Relaxed structures from a DFT study of these cases:
- (cyclopentadienyl)tris(dimethylamido)hafnium adsorbed on a full inhibitor layer of butylphosphonic acid (bound by BuPO3H2 + OH* → PC4H10O3* + H2O; 3.3 per nm²) on amorphous HfO2 with 6.7 OH per nm²
- the reaction [C4H10O3P]H* + HfCp(NMe2)3 → [C4H10O3P]Hf(C5H5)(NMe2)2* + HNMe2 (HfCp(NMe2)3 = (cyclopentadienyl)tris(dimethylamido)hafnium) at a full inhibitor layer of butylphosphonic acid (bound by BuPO3H2 + OH* → PC4H10O3* + H2O; 3.3 per nm²) on amorphous HfO2 with 6.7 OH per nm²
- the reaction O-H* + HfCp(NMe2)3 → O-Hf(C5H5)(NMe2)2* + HNMe2 (HfCp(NMe2)3 = (cyclopentadienyl)tris(dimethylamido)hafnium) at a full inhibitor layer of butylphosphonic acid (bound by BuPO3H2 + OH* → PC4H10O3* + H2O; 3.3 per nm²) on amorphous HfO2 with 6.7 OH per nm²
- (cyclopentadienyl)tris(dimethylamido)hafnium adsorbed on a full inhibitor layer of butylphosphonic acid (bound by BuPO3H2 + OH* → PC4H10O3* + H2O; 3.3 per nm²), less one molecule per cell, on amorphous HfO2 with 6.7 OH per nm²
- the reaction O-H* + HfCp(NMe2)3 → O-Hf(C5H5)(NMe2)2* + HNMe2 (HfCp(NMe2)3 = (cyclopentadienyl)tris(dimethylamido)hafnium) at a full inhibitor layer of butylphosphonic acid (bound by BuPO3H2 + OH* → PC4H10O3* + H2O; 3.3 per nm²), less one molecule per cell, on amorphous HfO2 with 6.7 OH per nm²
- the reaction [C4H9O3P]H* + HfCp(NMe2)3 → [C4H9O3P]Hf(C5H5)(NMe2)2* + HNMe2 (HfCp(NMe2)3 = (cyclopentadienyl)tris(dimethylamido)hafnium) at a full inhibitor layer of butylphosphonic acid (bound by BuPO3H2 + OH* → PC4H10O3* + H2O; 3.3 per nm²), less one molecule per cell, on amorphous HfO2 with 6.7 OH per nm²

They can include metastable forms and reference structures, such as a clean host or a free molecule. Learned potentials proposed many of the starting structures, and made any amorphous part.

A slab (C21H57Hf29N2O69P3), relaxed in r2SCAN+rVV10 with the first 49 atoms held:
181
Lattice="11.0452 0 0 -0.3012 10.8186 0 0 0 32.5" pbc="T T F"
H 3.936 6.808 6
O 4.147 7.473 6.655
H 0.503 1.544 7.021
H 2.618 3.776 7.005
O 1.034 0.885 7.479
O 1.971 3.436 7.627
H 6.892 8.544 7.691
O 1.544 9.102 7.869
O 9.528 8.735 8.066
Hf 3.057 7.979 8.209
H 4.377 10.627 8.22
O 2.018 6.307 8.3
O 4.565 9.685 8.312
O 6.901 8.257 8.61
Hf -0.088 9.996 8.559
O 10.165 4.413 8.75
Hf 2.333 1.742 8.914
O 4.261 1.958 8.916
Hf 1.026 4.792 8.981
H 6.879 6.044 8.958
O 9.872 0.572 9.287
O 6.962 5.309 9.578
O 7.571 2.533 9.751
Hf 8.725 8.243 9.782
O 1.72 0.124 9.932
Hf 5.617 9.168 10.042
O 1.548 3.061 10.13
Hf 8.717 4.309 10.109
O 3.958 7.954 10.117
Hf 5.618 2.347 10.356
O 9.403 6.454 10.389
O 10.53 9.066 10.431
O 5.564 0.263 10.567
Hf 8.797 1.012 10.78
O 7.66 9.826 10.836
O 0.983 5.385 10.872
O 5.046 4.194 10.951
O 6.887 7.56 10.973
O 9.74 2.813 11.216
Hf 6.206 5.764 11.69
O 1.466 8.172 11.661
Hf 0.733 10.249 11.7
Hf -0.152 6.857 11.828
Hf 0.517 3.438 11.92
O 7.726 4.499 11.956
O 4.279 2.079 12.061
O 6.846 1.814 12.203
Hf 3.387 7.977 12.179
O 5.192 9.052 12.168
O 9.946 0.154 12.259
O 0.979 1.451 12.297
O 4.214 6.098 12.373
O 2.82 10.149 12.572
Hf 5.165 0.304 12.673
O 10.358 5.029 12.66
Hf 7.394 8.691 12.744
Hf 4.019 4.011 12.76
O 9.4 8.089 12.77
O 2.135 3.744 13.156
O 6.774 6.856 13.422
O 6.702 10.452 13.503
Hf 7.456 3.091 13.647
O 0.441 9.865 13.684
Hf 10.818 1.054 13.945
O 0.38 6.879 13.928
O 5.62 4.048 13.972
O 8.875 1.747 14.218
O -0.007 3.115 14.208
O 3.11 8.034 14.227
O 8.224 4.824 14.534
O 4.427 0.225 14.574
Hf 10.226 5.079 14.702
Hf 10.173 8.543 14.73
Hf 2.249 10.089 14.705
O 7.947 8.741 14.849
O 1.642 1.107 14.981
O 3.274 5.038 14.992
H 4.737 6.945 14.957
Hf 7.95 0.14 15.146
O 6.583 1.799 15.154
Hf 1.882 3.303 15.227
Hf 7.438 6.64 15.349
Hf 1.94 6.818 15.374
O 9.68 10.518 15.38
O 5.301 6.537 15.631
O 9.475 6.814 15.656
O 3.772 2.67 15.763
O 0.919 5.093 15.777
O 0.969 8.61 15.788
Hf 4.945 4.427 16.042
Hf 5.036 1.126 16.329
O 9.634 3.987 16.643
H 10.144 0.826 16.695
O 6.869 5.078 16.665
O 3.154 10.217 16.703
O 6.341 10.534 16.702
H 7.534 4.391 16.826
O 0.822 2.781 16.989
H 5.906 7.544 17.137
H 6.43 9.62 17.057
O 9.671 1.526 17.208
O 2.752 7.03 17.233
O 5.745 2.836 17.376
P 10.405 2.931 17.401
O 6.814 7.819 17.362
H 8.864 8.864 17.437
O 4.033 4.937 17.832
H 0.698 10.39 17.981
H 1.521 1.236 18.215
H 5.303 2.847 18.233
P 2.992 10.55 18.21
P 3.501 6.285 18.338
H 9.613 10.203 18.326
O 4.322 0.848 18.381
C 9.284 9.159 18.398
H 8.633 5.434 18.468
C 1.635 0.219 18.595
H 10.191 8.546 18.568
O 4.635 7.165 18.876
H 3.944 8.665 19.03
H 6.179 4.578 19.116
H 1.486 5.402 19.111
O 3.215 9.337 19.145
C 10.374 3.183 19.176
H 10.421 4.261 19.352
C 8.132 5.587 19.413
N 8.309 9.001 19.445
H 0.269 2.763 19.548
H 8.251 2.918 19.521
Hf 6.749 7.656 19.52
C 2.287 5.957 19.613
H 9.209 1.483 19.792
C 6.838 5.136 19.759
C 9.2 2.568 19.934
H 1.871 6.929 19.903
C 1.261 0.095 20.071
H 6.572 10.732 20.104
H 0.215 0.396 20.178
H 1.003 9.859 20.358
H 3.267 4.258 20.514
C 8.639 6.334 20.5
H 9.604 6.818 20.536
H 5.209 0.038 20.681
C 8.864 9.438 20.708
H 9.05 10.52 20.713
H 2 1.976 20.833
C 2.799 5.199 20.829
N 5.748 8.923 20.803
H 3.169 0.676 20.903
H 9.832 8.953 20.926
C 5.874 10.368 20.858
C 2.108 0.905 21.045
C 6.544 5.61 21.053
H 3.581 5.79 21.312
C 9.279 2.915 21.416
H 0.954 4.251 21.397
H 9.261 4.004 21.521
C 7.651 6.364 21.512
H 8.184 9.223 21.533
H 5.636 5.421 21.603
H 3.809 8.917 21.651
H 7.182 2.579 21.832
H 10.249 2.581 21.808
C 1.703 4.91 21.847
C 4.813 8.498 21.824
H 4.716 7.414 21.85
H 6.222 10.693 21.85
H 1.179 5.842 22.088
H 8.22 1.212 22.232
C 8.158 2.301 22.238
C 1.712 0.605 22.484
H 7.726 6.87 22.463
H 0.66 0.848 22.663
H 1.543 10.36 22.7
H 5.134 8.832 22.824
H 2.831 3.383 22.886
C 2.255 4.282 23.118
H 2.312 1.166 23.201
H 8.195 2.634 23.276
H 2.921 4.975 23.637
H 1.459 4 23.809

A slab (C12H41Hf28O69P3), relaxed in r2SCAN+rVV10 with the first 49 atoms held:
153
Lattice="11.0452 0 0 -0.3012 10.8186 0 0 0 32.5" pbc="T T F"
H 3.936 6.808 6
O 4.147 7.473 6.655
H 0.503 1.544 7.021
H 2.618 3.776 7.005
O 1.034 0.885 7.479
O 1.971 3.436 7.627
H 6.892 8.544 7.691
O 1.544 9.102 7.869
O 9.528 8.735 8.066
Hf 3.057 7.979 8.209
H 4.377 10.627 8.22
O 2.018 6.307 8.3
O 4.565 9.685 8.312
O 6.901 8.257 8.61
Hf -0.088 9.996 8.559
O 10.165 4.413 8.75
Hf 2.333 1.742 8.914
O 4.261 1.958 8.916
Hf 1.026 4.792 8.981
H 6.879 6.044 8.958
O 9.872 0.572 9.287
O 6.962 5.309 9.578
O 7.571 2.533 9.751
Hf 8.725 8.243 9.782
O 1.72 0.124 9.932
Hf 5.617 9.168 10.042
O 1.548 3.061 10.13
Hf 8.717 4.309 10.109
O 3.958 7.954 10.117
Hf 5.618 2.347 10.356
O 9.403 6.454 10.389
O 10.53 9.066 10.431
O 5.564 0.263 10.567
Hf 8.797 1.012 10.78
O 7.66 9.826 10.836
O 0.983 5.385 10.872
O 5.046 4.194 10.951
O 6.887 7.56 10.973
O 9.74 2.813 11.216
Hf 6.206 5.764 11.69
O 1.466 8.172 11.661
Hf 0.733 10.249 11.7
Hf -0.152 6.857 11.828
Hf 0.517 3.438 11.92
O 7.726 4.499 11.956
O 4.279 2.079 12.061
O 6.846 1.814 12.203
Hf 3.387 7.977 12.179
O 5.192 9.052 12.168
O 9.933 0.156 12.272
O 0.975 1.447 12.304
O 4.207 6.098 12.365
O 2.814 10.148 12.573
Hf 5.153 0.305 12.671
O 10.359 5.026 12.656
Hf 7.395 8.7 12.735
Hf 4.02 4.013 12.763
O 9.402 8.087 12.771
O 2.136 3.757 13.166
O 6.77 6.866 13.397
O 6.689 10.455 13.502
Hf 7.452 3.09 13.643
O 0.434 9.876 13.691
O 0.381 6.878 13.933
Hf 10.817 1.05 13.959
O 5.636 4.089 13.953
O 8.874 1.747 14.24
O 0.003 3.11 14.199
O 3.107 8.041 14.23
O 8.224 4.837 14.513
O 4.41 0.242 14.57
Hf 10.23 5.077 14.698
Hf 10.171 8.549 14.731
Hf 2.251 10.078 14.717
O 7.944 8.745 14.837
O 1.641 1.107 15.008
O 3.274 5.091 15
H 4.768 6.993 14.959
Hf 7.929 0.147 15.143
O 6.569 1.809 15.136
Hf 1.874 3.306 15.238
Hf 7.442 6.625 15.304
Hf 1.949 6.807 15.38
O 9.66 10.528 15.422
O 5.338 6.577 15.623
O 3.793 2.727 15.679
O 9.479 6.823 15.667
O 0.916 5.084 15.78
O 0.966 8.617 15.782
Hf 4.962 4.484 16.036
Hf 4.987 1.178 16.309
O 9.659 3.916 16.524
O 6.899 5.121 16.689
O 3.224 10.146 16.707
O 6.318 10.601 16.728
H 10.107 0.855 16.791
H 7.546 4.415 16.833
O 0.851 2.768 17.053
H 6.32 9.697 17.084
O 5.744 2.877 17.337
O 2.661 7.018 17.28
O 7.02 7.804 17.309
O 9.713 1.53 17.394
P 10.427 2.962 17.411
H 1.143 0.316 17.798
O 4.09 5.017 17.811
H 6.186 7.481 17.761
H 7.729 7.731 17.961
H 5.348 2.967 18.211
H 0.97 8.578 18.15
H 9.79 9.69 18.168
P 3.058 10.516 18.211
O 4.096 1.036 18.287
P 3.597 6.38 18.32
H 9.823 7.241 18.556
O 4.757 7.32 18.642
C 1.327 10.64 18.645
H 8.431 4.617 18.791
H 4.189 8.595 18.882
C 0.707 9.274 18.95
C 10.233 3.491 19.109
C 10.236 9.309 19.094
H 8.144 2.938 19.196
H 10.858 4.383 19.229
O 3.689 9.484 19.162
C 8.771 3.803 19.439
C 9.682 7.921 19.405
H 1.546 0.504 19.498
H 1.557 6.179 19.505
H 2.578 3.909 19.656
H 8.621 7.955 19.672
H 10.64 2.715 19.765
C 2.605 6.057 19.796
H 1.15 8.884 19.872
H 9.948 10.013 19.883
H 10.197 7.477 20.262
C 2.824 4.671 20.403
H 6.721 5.321 20.484
H 2.826 6.845 20.523
H 3.884 4.53 20.639
C 8.54 4.208 20.888
H 6.45 3.645 20.958
C 7.072 4.525 21.147
H 9.158 5.082 21.124
H 1.804 2.301 21.442
H 0.937 4.658 21.435
H 8.874 3.405 21.555
C 1.989 4.447 21.658
C 2.126 3.028 22.192
H 6.899 4.842 22.176
H 3.165 2.8 22.439
H 2.287 5.168 22.428
H 1.525 2.874 23.09

A slab (C23H64Hf29N3O69P3), relaxed in r2SCAN+rVV10 with the first 49 atoms held:
191
Lattice="11.0452 0 0 -0.3012 10.8186 0 0 0 32.5" pbc="T T F"
H 3.936 6.808 6
O 4.147 7.473 6.655
H 0.503 1.544 7.021
H 2.618 3.776 7.005
O 1.034 0.885 7.479
O 1.971 3.436 7.627
H 6.892 8.544 7.691
O 1.544 9.102 7.869
O 9.528 8.735 8.066
Hf 3.057 7.979 8.209
H 4.377 10.627 8.22
O 2.018 6.307 8.3
O 4.565 9.685 8.312
O 6.901 8.257 8.61
Hf -0.088 9.996 8.559
O 10.165 4.413 8.75
Hf 2.333 1.742 8.914
O 4.261 1.958 8.916
Hf 1.026 4.792 8.981
H 6.879 6.044 8.958
O 9.872 0.572 9.287
O 6.962 5.309 9.578
O 7.571 2.533 9.751
Hf 8.725 8.243 9.782
O 1.72 0.124 9.932
Hf 5.617 9.168 10.042
O 1.548 3.061 10.13
Hf 8.717 4.309 10.109
O 3.958 7.954 10.117
Hf 5.618 2.347 10.356
O 9.403 6.454 10.389
O 10.53 9.066 10.431
O 5.564 0.263 10.567
Hf 8.797 1.012 10.78
O 7.66 9.826 10.836
O 0.983 5.385 10.872
O 5.046 4.194 10.951
O 6.887 7.56 10.973
O 9.74 2.813 11.216
Hf 6.206 5.764 11.69
O 1.466 8.172 11.661
Hf 0.733 10.249 11.7
Hf -0.152 6.857 11.828
Hf 0.517 3.438 11.92
O 7.726 4.499 11.956
O 4.279 2.079 12.061
O 6.846 1.814 12.203
Hf 3.387 7.977 12.179
O 5.192 9.052 12.168
O 9.931 0.155 12.278
O 0.972 1.446 12.311
O 4.205 6.102 12.356
O 2.808 10.154 12.573
Hf 5.145 0.303 12.665
O 10.365 5.025 12.66
Hf 7.396 8.702 12.735
Hf 4.015 4.019 12.771
O 9.403 8.09 12.775
O 2.128 3.739 13.158
O 6.775 6.87 13.394
O 6.686 10.456 13.5
Hf 7.46 3.097 13.632
O 0.438 9.878 13.699
O 5.657 4.105 13.926
O 0.377 6.883 13.933
Hf 10.821 1.049 13.966
O 8.878 1.746 14.243
O 0.009 3.112 14.216
O 3.114 8.056 14.22
O 8.24 4.843 14.51
O 4.412 0.189 14.575
Hf 10.242 5.09 14.703
Hf 10.172 8.548 14.734
Hf 2.248 10.062 14.739
O 7.942 8.749 14.843
O 3.278 5.091 14.925
O 1.649 1.1 15.028
H 4.764 6.997 14.954
Hf 7.922 0.152 15.138
O 6.566 1.808 15.12
Hf 1.877 3.314 15.234
Hf 7.441 6.621 15.303
Hf 1.982 6.808 15.371
O 9.658 10.533 15.434
O 3.818 2.734 15.567
O 5.34 6.557 15.597
O 9.481 6.828 15.68
O 0.936 5.099 15.798
O 0.976 8.616 15.789
Hf 4.956 4.487 16.008
Hf 4.956 1.186 16.266
O 9.668 3.924 16.515
O 6.887 5.106 16.671
O 6.306 10.614 16.748
H 10.084 0.866 16.78
H 7.536 4.405 16.821
O 3.283 10.156 16.806
H 6.231 9.678 17.003
O 0.853 2.779 17.07
O 2.897 7.13 17.137
O 5.743 2.878 17.316
O 6.963 7.751 17.295
O 9.707 1.542 17.397
P 10.427 2.974 17.411
H 1.076 0.158 17.468
O 3.93 4.917 17.722
H 6.152 7.38 17.789
H 7.695 7.718 17.924
H 9.79 9.511 17.994
H 5.247 2.992 18.136
O 3.941 1.255 18.167
H 1.065 8.574 18.23
P 3.633 6.351 18.255
P 2.977 10.676 18.255
C 1.19 10.705 18.442
H 10.022 7.125 18.57
H 8.83 5.135 18.706
O 4.877 7.03 18.746
H 7.685 1.337 18.847
H 8.039 3.595 18.834
H 1.411 6.017 18.862
C 0.685 9.341 18.909
C 10.213 9.244 18.972
H 7.476 9.785 19.009
H 5.718 0.248 19.128
H 1.208 0.679 19.14
C 10.186 3.519 19.109
H -0.043 4.208 19.345
C 8.827 4.207 19.283
C 9.78 7.838 19.365
O 3.578 9.922 19.435
C 2.311 6.162 19.472
H 8.709 7.769 19.584
H 6.04 8.91 19.597
H 9.822 9.982 19.683
H 10.292 2.655 19.772
C 6.744 9.716 19.819
N 6.314 0.17 19.948
C 7.261 1.294 19.852
H 2.186 7.14 19.946
H 1.102 9.128 19.9
H 2.771 1.923 19.965
H 2.25 4.087 19.978
H 6.753 2.233 20.064
H 6.318 4.594 20.307
H 7.085 6.154 20.309
H 10.297 7.509 20.272
C 2.394 5.038 20.497
H 8.07 1.158 20.566
C 8.451 4.51 20.728
C 7.087 5.185 20.813
H 7.26 9.511 20.758
C 3.032 1.727 20.99
H 3.387 4.984 20.956
H 0.398 5.541 21.104
H 4.908 2.909 21.193
H 9.214 5.149 21.185
H 3.652 7.153 21.199
H 8.449 3.58 21.31
H 5.07 8.142 21.418
Hf 4.237 10.599 21.525
C 4.179 2.247 21.637
C 1.333 5.227 21.582
H 1.437 0.358 21.707
H 6.772 5.343 21.847
C 2.337 0.92 21.909
H 0.666 3.184 21.871
C 4.136 7.826 21.903
H 1.636 6.065 22.213
H 1.39 8.093 22.225
H 6.987 1.439 22.327
N 3.31 8.97 22.254
C 1.069 4.013 22.456
H 8.167 0.221 22.838
H 4.429 7.249 22.792
H 1.984 3.656 22.934
C 2.089 8.59 22.912
N 5.832 10.4 22.857
C 7.145 0.603 23.008
C 4.17 1.789 22.975
C 3.043 0.958 23.141
H 0.347 4.248 23.242
H 1.578 9.458 23.324
H 4.914 2 23.727
H 2.281 7.888 23.738
H 2.787 0.431 24.046
H 7.139 1.021 24.03
H 5.085 8.798 24.002
C 5.89 9.527 24.012
H 6.847 8.984 24.065
H 5.806 10.102 24.95

A slab (C21H57Hf29N2O69P3), relaxed in r2SCAN+rVV10 with the first 49 atoms held:
181
Lattice="11.0452 0 0 -0.3012 10.8186 0 0 0 32.5" pbc="T T F"
H 3.936 6.808 6
O 4.147 7.473 6.655
H 0.503 1.544 7.021
H 2.618 3.776 7.005
O 1.034 0.885 7.479
O 1.971 3.436 7.627
H 6.892 8.544 7.691
O 1.544 9.102 7.869
O 9.528 8.735 8.066
Hf 3.057 7.979 8.209
H 4.377 10.627 8.22
O 2.018 6.307 8.3
O 4.565 9.685 8.312
O 6.901 8.257 8.61
Hf -0.088 9.996 8.559
O 10.165 4.413 8.75
Hf 2.333 1.742 8.914
O 4.261 1.958 8.916
Hf 1.026 4.792 8.981
H 6.879 6.044 8.958
O 9.872 0.572 9.287
O 6.962 5.309 9.578
O 7.571 2.533 9.751
Hf 8.725 8.243 9.782
O 1.72 0.124 9.932
Hf 5.617 9.168 10.042
O 1.548 3.061 10.13
Hf 8.717 4.309 10.109
O 3.958 7.954 10.117
Hf 5.618 2.347 10.356
O 9.403 6.454 10.389
O 10.53 9.066 10.431
O 5.564 0.263 10.567
Hf 8.797 1.012 10.78
O 7.66 9.826 10.836
O 0.983 5.385 10.872
O 5.046 4.194 10.951
O 6.887 7.56 10.973
O 9.74 2.813 11.216
Hf 6.206 5.764 11.69
O 1.466 8.172 11.661
Hf 0.733 10.249 11.7
Hf -0.152 6.857 11.828
Hf 0.517 3.438 11.92
O 7.726 4.499 11.956
O 4.279 2.079 12.061
O 6.846 1.814 12.203
Hf 3.387 7.977 12.179
O 5.192 9.052 12.168
O 9.928 0.157 12.278
O 0.972 1.446 12.309
O 4.208 6.101 12.363
O 2.809 10.15 12.569
Hf 5.158 0.307 12.664
O 10.363 5.025 12.66
Hf 7.397 8.701 12.737
Hf 4.018 4.015 12.77
O 9.403 8.087 12.769
O 2.13 3.745 13.161
O 6.774 6.87 13.399
O 6.687 10.457 13.504
Hf 7.457 3.098 13.64
O 0.433 9.876 13.693
O 5.649 4.097 13.938
O 0.38 6.881 13.936
Hf 10.817 1.05 13.965
O 8.873 1.747 14.248
O 0.006 3.112 14.212
O 3.108 8.049 14.222
O 8.235 4.839 14.517
O 4.407 0.224 14.562
Hf 10.238 5.088 14.703
Hf 10.172 8.545 14.73
Hf 2.253 10.065 14.707
O 7.952 8.752 14.834
H 4.764 6.983 14.949
O 1.646 1.098 15.019
O 3.273 5.09 14.954
Hf 7.925 0.146 15.146
O 6.564 1.813 15.137
Hf 1.875 3.312 15.236
Hf 7.437 6.625 15.314
Hf 1.974 6.811 15.389
O 9.661 10.534 15.436
O 3.81 2.731 15.599
O 5.335 6.553 15.602
O 9.48 6.827 15.677
O 0.928 5.096 15.798
O 0.972 8.617 15.786
Hf 4.948 4.483 16.026
Hf 4.966 1.178 16.278
O 9.665 3.92 16.522
O 6.883 5.102 16.68
O 3.27 10.12 16.727
O 6.296 10.604 16.729
H 10.082 0.863 16.797
H 7.531 4.399 16.827
O 0.852 2.768 17.063
H 6.259 9.686 17.051
O 2.848 7.112 17.192
O 5.717 2.864 17.347
O 6.992 7.797 17.268
H 0.723 10.808 17.341
O 9.705 1.538 17.413
P 10.428 2.968 17.413
O 3.955 4.94 17.764
H 6.162 7.441 17.775
H 7.718 7.793 17.902
H 9.738 9.379 17.891
O 3.86 1.184 18.174
H 5.242 3.005 18.174
P 2.909 10.612 18.156
P 3.692 6.388 18.27
H 0.998 8.471 18.268
C 1.124 10.609 18.338
O 4.965 7.097 18.633
H 8.528 4.808 18.732
H 9.876 7.053 18.702
C 10.124 9.202 18.903
C 0.6 9.281 18.883
H 1.131 0.642 18.957
H 8.071 3.141 18.966
C 10.198 3.51 19.109
H 1.553 6.371 19.249
H 7.836 0.309 19.259
H 6.217 0.987 19.324
C 8.741 3.924 19.339
H 10.879 4.35 19.279
O 3.51 9.754 19.289
C 9.646 7.848 19.419
H 9.722 10.012 19.522
H 8.569 7.834 19.626
C 2.557 6.275 19.675
H 10.498 2.7 19.783
C 7.049 0.644 19.948
H 0.981 9.124 19.9
H 2.302 4.157 19.96
H 6.64 5.423 20.295
H 2.718 7.177 20.275
H 4.036 2.296 20.364
H 10.139 7.594 20.363
H 7.438 1.516 20.499
H 6.293 3.729 20.6
C 2.597 5.03 20.553
H 5.364 7.715 20.709
C 8.39 4.23 20.788
H 1.842 0.853 20.863
C 6.911 4.571 20.925
H 3.615 4.826 20.907
N 6.33 10.411 20.856
H 9.006 5.063 21.147
Hf 4.338 10.165 21.136
C 3.869 1.697 21.246
H 8.258 9.629 21.226
H 8.641 3.369 21.42
H 0.664 5.476 21.369
C 2.708 0.925 21.502
C 1.659 5.206 21.745
H 4.543 6.556 21.737
C 5.109 7.495 21.752
C 7.395 10.046 21.762
H 6.639 4.808 21.956
H 1.128 3.137 22.102
H 8.061 0.105 22.323
C 4.758 1.517 22.331
H 1.998 6.072 22.327
H 6.043 7.31 22.303
H 5.736 1.966 22.43
N 4.334 8.566 22.367
H 7.055 9.304 22.485
C 1.547 3.986 22.645
C 2.883 0.261 22.731
H 2.525 3.675 23.02
C 4.156 0.619 23.243
H 1.877 10.4 23.186
H 0.902 4.184 23.504
H 3.384 7.255 23.712
C 3.948 8.198 23.708
H 4.597 0.264 24.162
H 3.328 8.963 24.171
H 4.831 8.042 24.346
